Relaxed crystal structures

Bi3CuGe5MoO18 (P1), relaxed in r2SCANh:
{"group": "P1", "cell": {"a": 7.161, "b": 7.176, "c": 9.967, "alpha": 90.02, "beta": 89.32, "gamma": 119.19}, "sites": [["Cu", "1a", 0.4436, 0.6802, 0.5821], ["Bi", "1a", 0.3841, 0.6608, 0.0408], ["Bi", "1a", 0.6382, 0.3123, 0.5054], ["Bi", "1a", 0.6544, 0.3101, 0.9833], ["Ge", "1a", 0.2688, 0.0634, 0.245], ["Ge", "1a", 0.9117, 0.2027, 0.2421], ["Ge", "1a", 0.7818, 0.7096, 0.2436], ["Ge", "1a", 0.7294, 0.9604, 0.7635], ["Mo", "1a", 0.0883, 0.7896, 0.753], ["Ge", "1a", 0.2327, 0.3069, 0.7543], ["O", "1a", 0.0554, 0.8013, 0.2296], ["O", "1a", 0.1765, 0.2472, 0.2238], ["O", "1a", 0.7327, 0.9267, 0.2221], ["O", "1a", 0.9592, 0.2102, 0.7839], ["O", "1a", 0.8242, 0.768, 0.7631], ["O", "1a", 0.2728, 0.0734, 0.766], ["O", "1a", 0.1046, 0.6778, 0.607], ["O", "1a", 0.3268, 0.3894, 0.5956], ["O", "1a", 0.6028, 0.9673, 0.6209], ["O", "1a", 0.1165, 0.6494, 0.8859], ["O", "1a", 0.3765, 0.443, 0.8939], ["O", "1a", 0.5909, 0.9247, 0.914], ["O", "1a", 0.8783, 0.2971, 0.3918], ["O", "1a", 0.6615, 0.573, 0.3873], ["O", "1a", 0.3921, 0.0808, 0.3941], ["O", "1a", 0.9032, 0.3497, 0.1061], ["O", "1a", 0.643, 0.5693, 0.0981], ["O", "1a", 0.4244, 0.0757, 0.1059]]}

PbBi4Ge5O18 (P1), relaxed in r2SCANh:
{"group": "P1", "cell": {"a": 6.897, "b": 7.144, "c": 10.086, "alpha": 89.28, "beta": 90.2, "gamma": 121.07}, "sites": [["Bi", "1a", 0.3333, 0.6667, 0.467], ["Bi", "1a", 0.3088, 0.6219, 0.0343], ["Bi", "1a", 0.6762, 0.3071, 0.5218], ["Bi", "1a", 0.6599, 0.3258, 0.9785], ["Ge", "1a", 0.2898, 0.0438, 0.2477], ["Ge", "1a", 0.9195, 0.1826, 0.2532], ["Ge", "1a", 0.7722, 0.6776, 0.2538], ["Ge", "1a", 0.6826, 0.893, 0.7421], ["Pb", "1a", 0.1251, 0.7857, 0.7528], ["Ge", "1a", 0.203, 0.2924, 0.7611], ["O", "1a", 0.061, 0.7696, 0.2539], ["O", "1a", 0.1957, 0.2283, 0.2448], ["O", "1a", 0.7261, 0.9003, 0.2562], ["O", "1a", 0.9066, 0.1701, 0.7663], ["O", "1a", 0.7873, 0.7239, 0.7714], ["O", "1a", 0.2994, 0.1177, 0.7156], ["O", "1a", 0.0602, 0.6653, 0.5654], ["O", "1a", 0.3306, 0.5061, 0.6496], ["O", "1a", 0.5897, 0.9269, 0.5869], ["O", "1a", 0.0387, 0.599, 0.9214], ["O", "1a", 0.3107, 0.3748, 0.9204], ["O", "1a", 0.469, 0.8517, 0.8559], ["O", "1a", 0.9285, 0.3149, 0.3984], ["O", "1a", 0.6312, 0.5255, 0.3924], ["O", "1a", 0.4333, 0.0534, 0.3911], ["O", "1a", 0.9136, 0.3225, 0.113], ["O", "1a", 0.6477, 0.553, 0.1054], ["O", "1a", 0.4262, 0.0512, 0.1035]]}

PbBi4Ge5O18 (Pm), relaxed in r2SCANh:
{"group": "P11m", "cell": {"a": 6.92, "b": 7.238, "c": 10.05, "gamma": 121.08}, "sites": [["Bi", "2c", 0.3333, 0.6667, 0.2167], ["Bi", "2c", 0.6695, 0.3417, 0.2707], ["Ge", "1a", 0.2921, 0.0715, 0], ["Ge", "1a", 0.9199, 0.2058, 0], ["Ge", "1a", 0.7799, 0.7069, 0], ["Ge", "1b", 0.6973, 0.927, 0.5], ["Pb", "1b", 0.1291, 0.8108, 0.5], ["Ge", "1b", 0.2213, 0.3155, 0.5], ["O", "1a", 0.0673, 0.7993, 0], ["O", "1a", 0.1963, 0.2524, 0], ["O", "1a", 0.7307, 0.9251, 0], ["O", "1b", 0.9266, 0.1987, 0.5], ["O", "1b", 0.7964, 0.7527, 0.5], ["O", "1b", 0.3229, 0.1367, 0.5], ["O", "2c", 0.0591, 0.6402, 0.3285], ["O", "2c", 0.3409, 0.4476, 0.3523], ["O", "2c", 0.5307, 0.9112, 0.3644], ["O", "2c", 0.9185, 0.3381, 0.1434], ["O", "2c", 0.649, 0.5693, 0.1443], ["O", "2c", 0.4304, 0.0826, 0.145]]}

Bi4Ge6O17Se (P1), relaxed in r2SCANh:
{"group": "P1", "cell": {"a": 7.093, "b": 7.139, "c": 10.171, "alpha": 86.91, "beta": 91.66, "gamma": 120.71}, "sites": [["Bi", "1a", 0.36, 0.675, 0.468], ["Bi", "1a", 0.3246, 0.687, 0.0178], ["Bi", "1a", 0.6446, 0.3045, 0.5018], ["Bi", "1a", 0.6441, 0.3504, 0.9745], ["Ge", "1a", 0.2656, 0.0666, 0.2342], ["Ge", "1a", 0.9039, 0.2086, 0.2472], ["Ge", "1a", 0.7601, 0.7039, 0.2394], ["Ge", "1a", 0.695, 0.9509, 0.7545], ["Ge", "1a", 0.0529, 0.8197, 0.7722], ["Ge", "1a", 0.2003, 0.3158, 0.7575], ["O", "1a", 0.0405, 0.7953, 0.2421], ["O", "1a", 0.1722, 0.2502, 0.2426], ["O", "1a", 0.7161, 0.9258, 0.2481], ["O", "1a", 0.9187, 0.2233, 0.745], ["O", "1a", 0.7862, 0.7718, 0.7986], ["O", "1a", 0.2444, 0.0965, 0.7904], ["Se", "1a", 0.0382, 0.7487, 0.5556], ["O", "1a", 0.3338, 0.4375, 0.6101], ["O", "1a", 0.5844, 0.923, 0.5962], ["O", "1a", 0.06, 0.6526, 0.8984], ["O", "1a", 0.334, 0.4651, 0.8926], ["O", "1a", 0.5367, 0.9458, 0.8823], ["O", "1a", 0.9073, 0.3312, 0.3913], ["O", "1a", 0.6151, 0.5424, 0.3759], ["O", "1a", 0.436, 0.0728, 0.3614], ["O", "1a", 0.8839, 0.3438, 0.1065], ["O", "1a", 0.6328, 0.5827, 0.095], ["O", "1a", 0.3867, 0.0834, 0.0855]]}

Bi4Ge5RuO18 (P1), relaxed in r2SCANh:
{"group": "P1", "cell": {"a": 6.836, "b": 7.089, "c": 9.884, "alpha": 90.06, "beta": 88.95, "gamma": 120.52}, "sites": [["Bi", "1a", 0.3333, 0.6667, 0.471], ["Bi", "1a", 0.3038, 0.6447, 0.0376], ["Bi", "1a", 0.6524, 0.3302, 0.5321], ["Bi", "1a", 0.6569, 0.3511, 0.9724], ["Ge", "1a", 0.2862, 0.0719, 0.2531], ["Ge", "1a", 0.9113, 0.2116, 0.2514], ["Ge", "1a", 0.7702, 0.7064, 0.2533], ["Ge", "1a", 0.6861, 0.8981, 0.7373], ["Ru", "1a", 0.1253, 0.798, 0.7677], ["Ge", "1a", 0.1931, 0.2915, 0.7603], ["O", "1a", 0.059, 0.797, 0.2476], ["O", "1a", 0.1904, 0.2582, 0.2497], ["O", "1a", 0.7204, 0.9287, 0.2535], ["O", "1a", 0.8979, 0.1774, 0.7724], ["O", "1a", 0.7968, 0.7289, 0.755], ["O", "1a", 0.2859, 0.0991, 0.7527], ["O", "1a", 0.0722, 0.6506, 0.6085], ["O", "1a", 0.3348, 0.4424, 0.6168], ["O", "1a", 0.6013, 0.9284, 0.5776], ["O", "1a", 0.0357, 0.6477, 0.9275], ["O", "1a", 0.3111, 0.4028, 0.9157], ["O", "1a", 0.4486, 0.8396, 0.8415], ["O", "1a", 0.9061, 0.349, 0.3945], ["O", "1a", 0.6329, 0.5641, 0.3998], ["O", "1a", 0.4061, 0.0761, 0.4059], ["O", "1a", 0.9192, 0.349, 0.1037], ["O", "1a", 0.6373, 0.5728, 0.1067], ["O", "1a", 0.439, 0.085, 0.1094]]}

Bi4Ge5OsO18 (P1), relaxed in r2SCANh:
{"group": "P1", "cell": {"a": 6.822, "b": 7.079, "c": 9.925, "alpha": 90.15, "beta": 88.84, "gamma": 120.44}, "sites": [["Bi", "1a", 0.3333, 0.6667, 0.471], ["Bi", "1a", 0.3029, 0.6417, 0.0401], ["Bi", "1a", 0.6548, 0.3317, 0.5322], ["Bi", "1a", 0.6579, 0.3493, 0.9736], ["Ge", "1a", 0.2883, 0.0706, 0.254], ["Ge", "1a", 0.9131, 0.2109, 0.252], ["Ge", "1a", 0.7714, 0.7052, 0.2536], ["Ge", "1a", 0.6861, 0.8963, 0.7366], ["Os", "1a", 0.1292, 0.7985, 0.7677], ["Ge", "1a", 0.1968, 0.2928, 0.7612], ["O", "1a", 0.0607, 0.7956, 0.2476], ["O", "1a", 0.1926, 0.2573, 0.2497], ["O", "1a", 0.722, 0.9281, 0.254], ["O", "1a", 0.9005, 0.1741, 0.7734], ["O", "1a", 0.7955, 0.7245, 0.752], ["O", "1a", 0.2943, 0.1027, 0.7542], ["O", "1a", 0.0687, 0.6505, 0.6061], ["O", "1a", 0.3353, 0.4436, 0.6177], ["O", "1a", 0.602, 0.9278, 0.5779], ["O", "1a", 0.0372, 0.6468, 0.9283], ["O", "1a", 0.3144, 0.4038, 0.9162], ["O", "1a", 0.4492, 0.8414, 0.8417], ["O", "1a", 0.9079, 0.3487, 0.3944], ["O", "1a", 0.6336, 0.5629, 0.3993], ["O", "1a", 0.4071, 0.0749, 0.4064], ["O", "1a", 0.9221, 0.3487, 0.1047], ["O", "1a", 0.6386, 0.5717, 0.1076], ["O", "1a", 0.4415, 0.0837, 0.1105]]}

Bi4GaGe4O14(AsO4) (Pm), relaxed in HSE06:
{"group": "Pm", "cell": {"a": 7.005, "b": 10.027, "c": 7.008, "beta": 118.67}, "sites": [["Bi", "2c", 0, 0.22, 0], ["Bi", "2c", 0.3314, 0.2644, 0.7024], ["Ga", "1a", 0.95, 0, 0.5785], ["Ge", "1a", 0.4462, 0, 0.4432], ["Ge", "1a", 0.5984, 0, 0.0805], ["Ge", "1b", 0.3747, 0.5, 0.1522], ["Ge", "1b", 0.7361, 0.5, 0.6497], ["As", "1b", 0.884, 0.5, 0.2851], ["O", "1a", 0.4033, 0, 0.1714], ["O", "1a", 0.7189, 0, 0.6355], ["O", "1a", 0.8645, 0, 0.2905], ["O", "1b", 0.4682, 0.5, 0.4317], ["O", "1b", 0.6109, 0.5, 0.1112], ["O", "1b", 0.9247, 0.5, 0.5473], ["O", "2c", 0.0006, 0.3606, 0.2674], ["O", "2c", 0.0886, 0.1526, 0.7292], ["O", "2c", 0.2457, 0.3557, 0.0206], ["O", "2c", 0.3068, 0.1434, 0.4452], ["O", "2c", 0.5806, 0.1448, 0.9347], ["O", "2c", 0.7552, 0.3532, 0.7842]]}

Bi4GaGe4O14(AsO4) (P-1), relaxed in r2SCANh:
{"group": "P-1", "cell": {"a": 6.952, "b": 7.078, "c": 19.746, "alpha": 90.82, "beta": 89.31, "gamma": 120.36}, "sites": [["Bi", "2i", 0.3318, 0.6668, 0.239], ["Bi", "2i", 0.3201, 0.6497, 0.0151], ["Bi", "2i", 0.7066, 0.3917, 0.275], ["Bi", "2i", 0.6825, 0.3338, 0.4885], ["As", "2i", 0.2951, 0.0825, 0.122], ["Ge", "2i", 0.9145, 0.2163, 0.1243], ["Ge", "2i", 0.7833, 0.7172, 0.1249], ["Ge", "2i", 0.7002, 0.9212, 0.3718], ["Ga", "2i", 0.0794, 0.7973, 0.3759], ["Ge", "2i", 0.2159, 0.2928, 0.3726], ["O", "2i", 0.0736, 0.818, 0.1161], ["O", "2i", 0.194, 0.2568, 0.117], ["O", "2i", 0.7315, 0.9355, 0.117], ["O", "2i", 0.9283, 0.1959, 0.3668], ["O", "2i", 0.7876, 0.7315, 0.3613], ["O", "2i", 0.279, 0.085, 0.3695], ["O", "2i", 0.0628, 0.6382, 0.2975], ["O", "2i", 0.3493, 0.433, 0.2976], ["O", "2i", 0.5529, 0.9234, 0.3008], ["O", "2i", 0.0657, 0.6543, 0.4515], ["O", "2i", 0.3424, 0.4421, 0.4442], ["O", "2i", 0.5719, 0.9208, 0.4469], ["O", "2i", 0.9169, 0.351, 0.1958], ["O", "2i", 0.6797, 0.6011, 0.2011], ["O", "2i", 0.4327, 0.1067, 0.1906], ["O", "2i", 0.9255, 0.3512, 0.0496], ["O", "2i", 0.6496, 0.5666, 0.0529], ["O", "2i", 0.4266, 0.089, 0.0493]]}

Bi4Ge4O10(BO4)(AsO4) (P-1), relaxed in HSE06:
{"group": "P-1", "cell": {"a": 6.986, "b": 6.839, "c": 19.589, "alpha": 90.16, "beta": 90.1, "gamma": 118.36}, "sites": [["Bi", "2i", 0.3348, 0.6622, 0.2494], ["Bi", "2i", 0.3222, 0.654, 0.0116], ["Bi", "2i", 0.7392, 0.4053, 0.2841], ["Bi", "2i", 0.685, 0.3363, 0.4971], ["As", "2i", 0.2971, 0.0752, 0.1242], ["Ge", "2i", 0.9279, 0.2273, 0.1301], ["Ge", "2i", 0.79, 0.7179, 0.1293], ["Ge", "2i", 0.7246, 0.9127, 0.3767], ["B", "2i", 0.0632, 0.7707, 0.3766], ["Ge", "2i", 0.2115, 0.252, 0.376], ["O", "2i", 0.0751, 0.813, 0.1191], ["O", "2i", 0.201, 0.2625, 0.1208], ["O", "2i", 0.7434, 0.9474, 0.1217], ["O", "2i", 0.9369, 0.1906, 0.3704], ["O", "2i", 0.8259, 0.7219, 0.3688], ["O", "2i", 0.2204, 0.003, 0.3738], ["O", "2i", 0.0763, 0.6529, 0.3104], ["O", "2i", 0.3577, 0.4086, 0.3048], ["O", "2i", 0.578, 0.9135, 0.3052], ["O", "2i", 0.0771, 0.6566, 0.4359], ["O", "2i", 0.342, 0.4067, 0.4475], ["O", "2i", 0.5936, 0.9116, 0.4512], ["O", "2i", 0.9388, 0.3604, 0.2043], ["O", "2i", 0.6944, 0.6059, 0.2074], ["O", "2i", 0.4427, 0.0958, 0.1912], ["O", "2i", 0.9254, 0.3616, 0.0549], ["O", "2i", 0.6474, 0.5672, 0.0576], ["O", "2i", 0.4156, 0.0805, 0.0486]]}

Bi4AlGe4O14(AsO4) (P-1), relaxed in HSE06:
{"group": "P-1", "cell": {"a": 7.005, "b": 7.09, "c": 19.927, "alpha": 90.68, "beta": 89.43, "gamma": 120.09}, "sites": [["Bi", "2i", 0.3314, 0.6631, 0.2432], ["Bi", "2i", 0.3205, 0.65, 0.0117], ["Bi", "2i", 0.715, 0.3935, 0.2737], ["Bi", "2i", 0.6846, 0.3352, 0.493], ["As", "2i", 0.2942, 0.0811, 0.1221], ["Ge", "2i", 0.9185, 0.2182, 0.1253], ["Ge", "2i", 0.7851, 0.7197, 0.1258], ["Ge", "2i", 0.7045, 0.9216, 0.3727], ["Al", "2i", 0.067, 0.7869, 0.3747], ["Ge", "2i", 0.2117, 0.2825, 0.3731], ["O", "2i", 0.0735, 0.8191, 0.1168], ["O", "2i", 0.1946, 0.2566, 0.1177], ["O", "2i", 0.7354, 0.9389, 0.1181], ["O", "2i", 0.9278, 0.1954, 0.3659], ["O", "2i", 0.7938, 0.7334, 0.363], ["O", "2i", 0.2542, 0.0629, 0.3702], ["O", "2i", 0.062, 0.639, 0.2998], ["O", "2i", 0.3494, 0.4275, 0.2997], ["O", "2i", 0.5539, 0.9194, 0.3026], ["O", "2i", 0.0718, 0.6539, 0.446], ["O", "2i", 0.337, 0.4314, 0.4444], ["O", "2i", 0.5778, 0.9188, 0.4474], ["O", "2i", 0.9215, 0.3511, 0.1968], ["O", "2i", 0.685, 0.603, 0.2016], ["O", "2i", 0.436, 0.1073, 0.1892], ["O", "2i", 0.9248, 0.3528, 0.0515], ["O", "2i", 0.6512, 0.5687, 0.0544], ["O", "2i", 0.4221, 0.0886, 0.0492]]}

Bi4GaGe4O14(AsO4) (P1), relaxed in r2SCANh:
{"group": "P1", "cell": {"a": 6.889, "b": 7.038, "c": 19.777, "alpha": 89.81, "beta": 89.79, "gamma": 119.16}, "sites": [["Bi", "1a", 0.3333, 0.6667, 0.01], ["Bi", "1a", 0.314, 0.6422, 0.2349], ["Bi", "1a", 0.665, 0.354, 0.2665], ["Bi", "1a", 0.6512, 0.351, 0.4877], ["Bi", "1a", 0.3044, 0.6289, 0.516], ["Bi", "1a", 0.3467, 0.6779, 0.7327], ["Bi", "1a", 0.66, 0.3467, 0.7584], ["Bi", "1a", 0.6913, 0.3649, 0.9788], ["As", "1a", 0.2958, 0.0842, 0.1232], ["Ge", "1a", 0.9128, 0.2189, 0.1233], ["Ge", "1a", 0.7848, 0.7189, 0.1216], ["As", "1a", 0.6951, 0.9225, 0.3689], ["Ge", "1a", 0.0775, 0.7835, 0.3719], ["Ga", "1a", 0.2057, 0.2813, 0.3727], ["Ge", "1a", 0.2863, 0.0753, 0.6239], ["Ge", "1a", 0.9153, 0.2218, 0.6231], ["Ga", "1a", 0.7811, 0.7201, 0.6239], ["Ge", "1a", 0.7024, 0.931, 0.8746], ["Ge", "1a", 0.0737, 0.7908, 0.8746], ["Ge", "1a", 0.2093, 0.2943, 0.8752], ["O", "1a", 0.0776, 0.822, 0.1222], ["O", "1a", 0.1948, 0.2612, 0.1236], ["O", "1a", 0.7326, 0.94, 0.1221], ["O", "1a", 0.9037, 0.1819, 0.3642], ["O", "1a", 0.7953, 0.7431, 0.3645], ["O", "1a", 0.2642, 0.0544, 0.3627], ["O", "1a", 0.0755, 0.8065, 0.6218], ["O", "1a", 0.1934, 0.2686, 0.6219], ["O", "1a", 0.7235, 0.9499, 0.6274], ["O", "1a", 0.9237, 0.2014, 0.8842], ["O", "1a", 0.7965, 0.7416, 0.8821], ["O", "1a", 0.2575, 0.0696, 0.8801], ["O", "1a", 0.921, 0.3541, 0.0501], ["O", "1a", 0.6674, 0.59, 0.0472], ["O", "1a", 0.4362, 0.1047, 0.0534], ["O", "1a", 0.9152, 0.3486, 0.1967], ["O", "1a", 0.6603, 0.5801, 0.1946], ["O", "1a", 0.4263, 0.0962, 0.1944], ["O", "1a", 0.0585, 0.6325, 0.2988], ["O", "1a", 0.354, 0.426, 0.2955], ["O", "1a", 0.5589, 0.9059, 0.2965], ["O", "1a", 0.0664, 0.6457, 0.444], ["O", "1a", 0.3222, 0.4023, 0.4517], ["O", "1a", 0.5483, 0.8893, 0.4378], ["O", "1a", 0.9263, 0.3614, 0.5481], ["O", "1a", 0.635, 0.5839, 0.5471], ["O", "1a", 0.4435, 0.0982, 0.5528], ["O", "1a", 0.9173, 0.3702, 0.6935], ["O", "1a", 0.6314, 0.5809, 0.7011], ["O", "1a", 0.4189, 0.0888, 0.7001], ["O", "1a", 0.0875, 0.662, 0.8039], ["O", "1a", 0.3348, 0.429, 0.8024], ["O", "1a", 0.5808, 0.9235, 0.7992], ["O", "1a", 0.0657, 0.6498, 0.9499], ["O", "1a", 0.3492, 0.4322, 0.9484], ["O", "1a", 0.5498, 0.9211, 0.9462]]}

PbBi3Ge5O14(AsO4) (P1), relaxed in HSE06:
{"group": "P1", "cell": {"a": 7.042, "b": 7.126, "c": 20.166, "alpha": 89.82, "beta": 89.77, "gamma": 119.99}, "sites": [["Bi", "1a", 0.3333, 0.6667, 0.01], ["Bi", "1a", 0.3098, 0.6434, 0.2412], ["Pb", "1a", 0.6704, 0.3512, 0.2671], ["Bi", "1a", 0.6576, 0.3363, 0.4971], ["Bi", "1a", 0.2977, 0.6377, 0.5172], ["Bi", "1a", 0.3349, 0.6708, 0.7447], ["Pb", "1a", 0.6592, 0.3318, 0.7637], ["Bi", "1a", 0.6915, 0.3686, 0.9896], ["As", "1a", 0.2895, 0.0742, 0.1254], ["Ge", "1a", 0.932, 0.2299, 0.128], ["Ge", "1a", 0.7751, 0.7244, 0.1266], ["As", "1a", 0.6984, 0.9182, 0.3777], ["Ge", "1a", 0.0737, 0.7853, 0.3784], ["Ge", "1a", 0.2048, 0.2815, 0.3794], ["Ge", "1a", 0.2807, 0.0594, 0.6264], ["Ge", "1a", 0.9339, 0.2219, 0.6258], ["Ge", "1a", 0.7703, 0.716, 0.6258], ["Ge", "1a", 0.7074, 0.9288, 0.879], ["Ge", "1a", 0.0705, 0.7893, 0.8807], ["Ge", "1a", 0.2109, 0.2893, 0.8803], ["O", "1a", 0.0635, 0.8183, 0.125], ["O", "1a", 0.2024, 0.2586, 0.1241], ["O", "1a", 0.7413, 0.9538, 0.1267], ["O", "1a", 0.9161, 0.1785, 0.3787], ["O", "1a", 0.7979, 0.7438, 0.3781], ["O", "1a", 0.2552, 0.0635, 0.3786], ["O", "1a", 0.0494, 0.797, 0.6163], ["O", "1a", 0.1996, 0.2554, 0.6178], ["O", "1a", 0.7384, 0.9467, 0.6186], ["O", "1a", 0.9293, 0.1964, 0.8879], ["O", "1a", 0.7992, 0.7414, 0.8873], ["O", "1a", 0.2564, 0.0671, 0.8853], ["O", "1a", 0.9221, 0.361, 0.0572], ["O", "1a", 0.6655, 0.5953, 0.0523], ["O", "1a", 0.427, 0.0967, 0.056], ["O", "1a", 0.9519, 0.3658, 0.2006], ["O", "1a", 0.6437, 0.5843, 0.197], ["O", "1a", 0.4177, 0.08, 0.1944], ["O", "1a", 0.0781, 0.6635, 0.3051], ["O", "1a", 0.3203, 0.4179, 0.3062], ["O", "1a", 0.5713, 0.9011, 0.307], ["O", "1a", 0.0708, 0.6487, 0.4488], ["O", "1a", 0.3225, 0.4159, 0.4514], ["O", "1a", 0.556, 0.8967, 0.4453], ["O", "1a", 0.9319, 0.3569, 0.551], ["O", "1a", 0.6371, 0.5716, 0.5535], ["O", "1a", 0.4314, 0.0749, 0.5547], ["O", "1a", 0.9316, 0.358, 0.6947], ["O", "1a", 0.6384, 0.5865, 0.6973], ["O", "1a", 0.4035, 0.0568, 0.6989], ["O", "1a", 0.092, 0.668, 0.8105], ["O", "1a", 0.3303, 0.4253, 0.8081], ["O", "1a", 0.587, 0.9149, 0.8042], ["O", "1a", 0.0651, 0.6481, 0.9539], ["O", "1a", 0.3476, 0.4311, 0.9518], ["O", "1a", 0.551, 0.9173, 0.9478]]}

PbBi3Ge5O14(AsO4) (P1), relaxed in r2SCANh:
{"group": "P1", "cell": {"a": 6.986, "b": 7.073, "c": 19.828, "alpha": 89.87, "beta": 89.82, "gamma": 119.92}, "sites": [["Bi", "1a", 0.3333, 0.6667, 0.01], ["Bi", "1a", 0.3114, 0.6459, 0.2341], ["Pb", "1a", 0.6706, 0.3512, 0.2681], ["Bi", "1a", 0.658, 0.3386, 0.49], ["Bi", "1a", 0.3007, 0.6428, 0.5174], ["Bi", "1a", 0.3344, 0.6717, 0.7372], ["Pb", "1a", 0.6603, 0.3334, 0.7652], ["Bi", "1a", 0.6883, 0.3644, 0.9822], ["As", "1a", 0.2903, 0.0746, 0.1226], ["Ge", "1a", 0.9258, 0.226, 0.1247], ["Ge", "1a", 0.7743, 0.7193, 0.1234], ["As", "1a", 0.6982, 0.9205, 0.374], ["Ge", "1a", 0.0776, 0.7892, 0.3751], ["Ge", "1a", 0.2066, 0.2873, 0.3762], ["Ge", "1a", 0.2848, 0.0656, 0.6232], ["Ge", "1a", 0.93, 0.2221, 0.6231], ["Ge", "1a", 0.7731, 0.7148, 0.6231], ["Ge", "1a", 0.7048, 0.9271, 0.8758], ["Ge", "1a", 0.0732, 0.7906, 0.8769], ["Ge", "1a", 0.2099, 0.292, 0.8764], ["O", "1a", 0.0644, 0.8154, 0.1229], ["O", "1a", 0.2, 0.2582, 0.1216], ["O", "1a", 0.7363, 0.9481, 0.1234], ["O", "1a", 0.9164, 0.1832, 0.3759], ["O", "1a", 0.799, 0.7457, 0.3752], ["O", "1a", 0.2589, 0.0686, 0.3756], ["O", "1a", 0.0543, 0.7991, 0.6135], ["O", "1a", 0.1997, 0.26, 0.615], ["O", "1a", 0.7361, 0.9447, 0.6164], ["O", "1a", 0.9268, 0.1974, 0.8849], ["O", "1a", 0.799, 0.7402, 0.8841], ["O", "1a", 0.2585, 0.0699, 0.8818], ["O", "1a", 0.9194, 0.3576, 0.0525], ["O", "1a", 0.6637, 0.5918, 0.0478], ["O", "1a", 0.4248, 0.0942, 0.0516], ["O", "1a", 0.947, 0.3638, 0.1981], ["O", "1a", 0.6407, 0.5799, 0.1948], ["O", "1a", 0.4216, 0.0807, 0.1923], ["O", "1a", 0.0804, 0.6676, 0.3004], ["O", "1a", 0.3232, 0.423, 0.3021], ["O", "1a", 0.5737, 0.9056, 0.3017], ["O", "1a", 0.072, 0.6502, 0.4464], ["O", "1a", 0.3267, 0.4207, 0.4494], ["O", "1a", 0.5536, 0.9003, 0.4422], ["O", "1a", 0.9296, 0.3572, 0.5474], ["O", "1a", 0.6388, 0.5736, 0.5493], ["O", "1a", 0.4323, 0.0772, 0.5501], ["O", "1a", 0.9306, 0.3605, 0.693], ["O", "1a", 0.6397, 0.5846, 0.6953], ["O", "1a", 0.4084, 0.0617, 0.6966], ["O", "1a", 0.0911, 0.6688, 0.8051], ["O", "1a", 0.3289, 0.4258, 0.803], ["O", "1a", 0.5855, 0.9152, 0.7998], ["O", "1a", 0.0666, 0.6475, 0.9507], ["O", "1a", 0.3495, 0.4333, 0.9489], ["O", "1a", 0.55, 0.9186, 0.9457]]}

PbBi3Ge5O14(AsO4) (P1), relaxed in r2SCANh:
{"group": "P1", "cell": {"a": 6.997, "b": 7.081, "c": 9.927, "alpha": 90, "beta": 89.71, "gamma": 119.98}, "sites": [["Bi", "1a", 0.325, 0.66, 0.474], ["Bi", "1a", 0.3219, 0.6624, 0.018], ["Pb", "1a", 0.6696, 0.347, 0.535], ["Bi", "1a", 0.6738, 0.3533, 0.9668], ["As", "1a", 0.2782, 0.0705, 0.2408], ["Ge", "1a", 0.9152, 0.2219, 0.2447], ["Ge", "1a", 0.7642, 0.7156, 0.244], ["Ge", "1a", 0.6944, 0.9237, 0.747], ["Ge", "1a", 0.0639, 0.7868, 0.7495], ["Ge", "1a", 0.2005, 0.2872, 0.7491], ["O", "1a", 0.0537, 0.8118, 0.2332], ["O", "1a", 0.1891, 0.2539, 0.2335], ["O", "1a", 0.726, 0.9436, 0.2354], ["O", "1a", 0.9177, 0.1946, 0.7569], ["O", "1a", 0.79, 0.7376, 0.7552], ["O", "1a", 0.2499, 0.0661, 0.7551], ["O", "1a", 0.0775, 0.6624, 0.604], ["O", "1a", 0.3235, 0.421, 0.6016], ["O", "1a", 0.567, 0.9119, 0.5974], ["O", "1a", 0.0604, 0.6472, 0.8953], ["O", "1a", 0.3374, 0.43, 0.8923], ["O", "1a", 0.5459, 0.9149, 0.8892], ["O", "1a", 0.9293, 0.3579, 0.3886], ["O", "1a", 0.6394, 0.5846, 0.3895], ["O", "1a", 0.4069, 0.0784, 0.3803], ["O", "1a", 0.9137, 0.3522, 0.0972], ["O", "1a", 0.6473, 0.5802, 0.0948], ["O", "1a", 0.4165, 0.0884, 0.0994]]}
